Relaxed structures: I4/mmm Ba2ZrO4(001) on I4/mmm Ca4Sb2O(001)

5 cells of Ba2ZrO4(001) on 4 of Ca4Sb2O(001), with [120] along [010]; the film is strained by +0.1% and +0.1% in the plane and +0.2% along its normal. The learned potential PET-MAD placed the film on the substrate, for up to three pairs of terminations. DFT then relaxed up to 6 Å on each side of the interface, with the rest of the substrate held and the rest of the film rigid, and the same atoms of each slab alone.

The interface (30 Ba, 48 Ca, 72 O, 24 Sb and 15 Zr atoms), relaxed in r2SCAN+rVV10:
189
Lattice="9.358 0 0 0 9.358 0 0 0 56" pbc="T T F"
Ca 0 0 7.157
Ca 4.679 0 7.157
Ca 0 4.679 7.157
Ca 4.679 4.679 7.157
Sb 2.336 2.341 7.393
Sb 7.015 2.341 7.393
Sb 2.336 7.02 7.393
Sb 7.015 7.02 7.393
O 0 4.677 9.626
O 4.679 4.677 9.626
O 0 9.356 9.626
O 4.679 9.356 9.626
Ca 0.001 2.338 9.683
Ca 4.68 2.338 9.683
Ca 2.338 4.676 9.682
Ca 7.017 4.676 9.682
Ca 0.001 7.017 9.683
Ca 4.68 7.017 9.683
Ca 2.338 9.355 9.682
Ca 7.017 9.355 9.682
Sb 2.339 2.339 11.95
Sb 7.019 2.339 11.95
Sb 2.339 7.019 11.95
Sb 7.019 7.019 11.95
Ca 0 0 12.372
Ca 4.679 0 12.372
Ca 0 4.679 12.372
Ca 4.679 4.679 12.372
Ca 2.339 2.339 15.126
Ca 7.019 2.339 15.126
Ca 2.339 7.019 15.126
Ca 7.019 7.019 15.126
Sb 0 0 15.548
Sb 4.679 0 15.548
Sb 0 4.679 15.548
Sb 4.679 4.679 15.548
Ca 2.339 0 17.812
Ca 7.019 0 17.812
Ca 0 2.339 17.812
O 2.339 2.339 17.812
Ca 4.679 2.339 17.812
O 7.019 2.339 17.812
Ca 2.339 4.679 17.812
Ca 7.019 4.679 17.812
Ca 0 7.019 17.812
O 2.339 7.019 17.812
Ca 4.679 7.019 17.812
O 7.019 7.019 17.812
Sb 0 0 20.076
Sb 4.679 0 20.076
Sb 0 4.679 20.076
Sb 4.679 4.679 20.076
Ca 2.339 2.339 20.498
Ca 7.019 2.339 20.498
Ca 2.339 7.019 20.498
Ca 7.019 7.019 20.498
Ca 0 0 23.252
Ca 4.679 0 23.252
Ca 0 4.679 23.252
Ca 4.679 4.679 23.252
Sb 2.339 2.339 23.674
Sb 7.019 2.339 23.674
Sb 2.339 7.019 23.674
Sb 7.019 7.019 23.674
O 4.697 0.024 25.86
Ca 9.333 2.314 25.856
Ca 4.704 2.364 25.856
Ca 2.315 4.703 25.856
O 4.655 4.697 25.863
O 9.34 4.655 25.864
O 0.024 9.34 25.861
Ca 2.365 9.333 25.856
Ca 6.998 4.707 25.976
Ca 4.707 7.039 25.977
Ca 9.331 6.998 25.977
Ca 7.039 9.33 25.977
Sb 2.339 2.339 28.041
Sb 7.018 2.341 28.201
Sb 2.34 7.018 28.201
Sb 7.019 7.019 28.353
Ca 4.763 0.432 28.783
Ca 9.274 4.252 28.778
Ca 4.25 4.763 28.779
Ca 0.431 9.273 28.783
O 4.972 0.96 31.127
O 9.065 3.722 31.127
O 3.719 4.972 31.126
O 0.957 9.065 31.127
Ba 7.702 0.34 31.336
Ba 6.334 4.348 31.335
Ba 0.334 6.337 31.335
Ba 4.344 7.704 31.334
Ba 2.339 2.344 31.379
O 7.015 7.023 31.519
O 7.017 2.342 33.074
O 2.338 7.02 33.075
O 3.232 0.464 33.303
O 0.46 1.447 33.303
Zr 5.115 1.37 33.258
O 4.214 3.235 33.303
Zr 8.921 3.315 33.256
O 1.445 4.218 33.304
Zr 3.311 5.119 33.257
Zr 1.367 8.924 33.258
O 7.937 5.133 33.466
O 5.129 6.101 33.466
Zr 7.018 7.022 33.518
O 8.906 7.939 33.47
O 6.099 8.91 33.47
Ba 7.966 0.527 35.309
Ba 2.34 2.342 35.287
Ba 6.072 4.162 35.309
Ba 0.523 6.074 35.309
Ba 4.159 7.968 35.309
O 5.156 1.453 35.383
O 8.877 3.231 35.383
O 3.228 5.16 35.383
O 1.448 8.882 35.383
O 7.01 7.015 35.597
O 7.955 0.47 37.922
O 2.34 2.341 37.922
O 6.083 4.213 37.922
O 0.469 6.085 37.922
O 4.212 7.956 37.922
Ba 5.148 1.407 38.056
Ba 8.891 3.278 38.056
Ba 3.276 5.15 38.056
Ba 7.019 7.021 38.056
Ba 1.405 8.893 38.056
O 3.274 0.47 40.041
Zr 7.955 0.471 40.042
O 0.469 1.407 40.042
Zr 2.34 2.343 40.042
O 7.017 2.342 40.041
O 4.212 3.278 40.042
O 1.403 4.213 40.041
Zr 6.083 4.214 40.042
O 7.955 5.15 40.042
Zr 0.469 6.086 40.042
O 5.146 6.085 40.041
O 2.34 7.022 40.042
Zr 4.212 7.957 40.042
O 8.889 7.956 40.041
O 6.083 8.893 40.042
Ba 5.148 1.407 42.028
Ba 8.891 3.279 42.028
Ba 3.276 5.15 42.028
Ba 7.019 7.022 42.028
Ba 1.405 8.893 42.028
O 7.955 0.471 42.162
O 2.34 2.343 42.162
O 6.083 4.214 42.162
O 0.469 6.086 42.162
O 4.212 7.957 42.162
O 5.141 1.41 44.625
O 8.884 3.282 44.625
O 3.27 5.153 44.625
O 7.013 7.025 44.625
O 1.398 8.897 44.625
Ba 7.954 0.47 44.766
Ba 2.339 2.342 44.766
Ba 6.082 4.214 44.766
Ba 0.467 6.085 44.766
Ba 4.21 7.957 44.766
O 3.272 0.468 46.77
O 0.459 1.404 46.768
Zr 5.145 1.407 46.774
O 7.016 2.34 46.77
O 4.202 3.276 46.768
Zr 8.888 3.279 46.774
O 1.401 4.211 46.77
O 7.945 5.147 46.768
Zr 3.273 5.151 46.774
O 5.144 6.083 46.77
O 2.33 7.019 46.768
Zr 7.016 7.022 46.774
O 8.887 7.954 46.77
Zr 1.401 8.894 46.774
O 6.074 8.89 46.768
Ba 7.959 0.473 48.717
Ba 2.345 2.344 48.717
Ba 6.088 4.216 48.717
Ba 0.473 6.087 48.717
Ba 4.216 7.959 48.717
O 5.137 1.406 48.838
O 8.88 3.277 48.838
O 3.266 5.149 48.838
O 7.009 7.02 48.838
O 1.394 8.892 48.838

The strained slab of I4/mmm Ba2ZrO4(001) alone (30 Ba, 60 O and 15 Zr atoms), relaxed in r2SCAN+rVV10:
105
Lattice="9.358 0 0 0 9.358 0 0 0 30.72" pbc="T T F"
O 5.147 1.403 6.559
O 8.89 3.275 6.559
O 3.275 5.147 6.559
O 7.018 7.018 6.559
O 1.404 8.89 6.559
Ba 7.956 0.474 6.679
Ba 2.342 2.345 6.679
Ba 6.085 4.217 6.679
Ba 0.47 6.088 6.679
Ba 4.213 7.96 6.679
O 3.277 0.469 8.627
O 0.468 1.405 8.627
Zr 5.148 1.407 8.624
O 7.02 2.34 8.627
O 4.211 3.276 8.627
Zr 8.891 3.278 8.624
O 1.405 4.212 8.627
Zr 3.276 5.15 8.624
O 7.954 5.148 8.627
O 5.148 6.083 8.627
O 2.339 7.019 8.627
Zr 7.019 7.021 8.624
O 8.891 7.955 8.627
Zr 1.405 8.893 8.624
O 6.082 8.891 8.627
Ba 7.957 0.471 10.636
Ba 2.342 2.342 10.636
Ba 6.085 4.214 10.636
Ba 0.47 6.086 10.636
Ba 4.214 7.957 10.636
O 5.147 1.405 10.764
O 8.89 3.277 10.764
O 3.275 5.149 10.764
O 7.019 7.02 10.764
O 1.404 8.892 10.764
O 7.957 0.47 13.241
O 2.342 2.342 13.241
O 6.086 4.213 13.241
O 0.471 6.085 13.241
O 4.214 7.956 13.241
Ba 5.15 1.407 13.374
Ba 8.893 3.278 13.374
Ba 3.279 5.15 13.374
Ba 7.022 7.021 13.374
Ba 1.407 8.893 13.374
O 3.276 0.47 15.36
Zr 7.957 0.471 15.361
O 0.471 1.407 15.36
Zr 2.342 2.343 15.361
O 7.02 2.342 15.36
O 4.214 3.279 15.36
O 1.405 4.213 15.36
Zr 6.086 4.215 15.361
O 7.957 5.15 15.36
Zr 0.471 6.086 15.361
O 5.148 6.085 15.36
O 2.343 7.022 15.36
Zr 4.214 7.958 15.361
O 8.891 7.957 15.36
O 6.086 8.893 15.36
Ba 5.15 1.407 17.347
Ba 8.893 3.279 17.347
Ba 3.279 5.15 17.347
Ba 7.022 7.022 17.347
Ba 1.407 8.893 17.347
O 7.957 0.471 17.481
O 2.343 2.343 17.481
O 6.086 4.215 17.481
O 0.471 6.086 17.481
O 4.214 7.958 17.481
O 5.144 1.41 19.944
O 8.887 3.282 19.944
O 3.272 5.154 19.944
O 7.015 7.025 19.944
O 1.4 8.897 19.944
Ba 7.956 0.471 20.085
Ba 2.341 2.342 20.085
Ba 6.084 4.214 20.085
Ba 0.47 6.085 20.085
Ba 4.213 7.957 20.085
O 3.275 0.468 22.089
O 0.461 1.404 22.086
Zr 5.147 1.408 22.093
O 7.018 2.34 22.089
O 4.204 3.276 22.086
Zr 8.89 3.279 22.093
O 1.403 4.211 22.089
O 7.948 5.147 22.086
Zr 3.275 5.151 22.093
O 5.146 6.083 22.089
O 2.333 7.019 22.086
Zr 7.019 7.022 22.093
O 8.889 7.955 22.089
Zr 1.404 8.894 22.093
O 6.076 8.891 22.086
Ba 7.962 0.473 24.035
Ba 2.347 2.344 24.035
Ba 6.09 4.216 24.035
Ba 0.475 6.088 24.035
Ba 4.218 7.959 24.035
O 5.139 1.406 24.157
O 8.883 3.277 24.157
O 3.268 5.149 24.157
O 7.011 7.021 24.157
O 1.396 8.892 24.157
